Relaxed surfaces of SiNSb (Pca21)

Miller indices refer to the conventional cell with roughly a = 5.5 Å, b = 9.2 Å, c = 4.8 Å. A slab's termination, or an adsorbate's site, needn't be the most stable one. Unless it was free, the lattice is the bulk crystal's, which may come from another functional.

A (010) slab (8 N, 8 Sb and 8 Si atoms), relaxed in r2SCAN:
24
Lattice="4.7475 0 0 0 5.5637 0 0 0 30.9794" pbc="T T F"
Sb 3.539 0.466 7.151
Sb 1.166 2.316 7.151
Si 3.703 0.579 9.742
Si 1.329 2.203 9.742
N 0.594 0.71 10.23
N 2.968 2.072 10.23
N 0.594 3.492 10.619
N 2.968 4.854 10.619
Si 3.702 3.361 11.108
Si 1.329 4.985 11.108
Sb 3.539 3.256 13.705
Sb 1.165 5.089 13.705
Sb 3.539 0.475 17.275
Sb 1.165 2.307 17.275
Si 3.702 0.579 19.872
Si 1.329 2.203 19.872
N 0.594 0.71 20.36
N 2.968 2.072 20.36
N 0.594 3.492 20.749
N 2.968 4.854 20.749
Si 3.703 3.361 21.237
Si 1.329 4.984 21.237
Sb 3.539 3.248 23.828
Sb 1.166 5.098 23.828
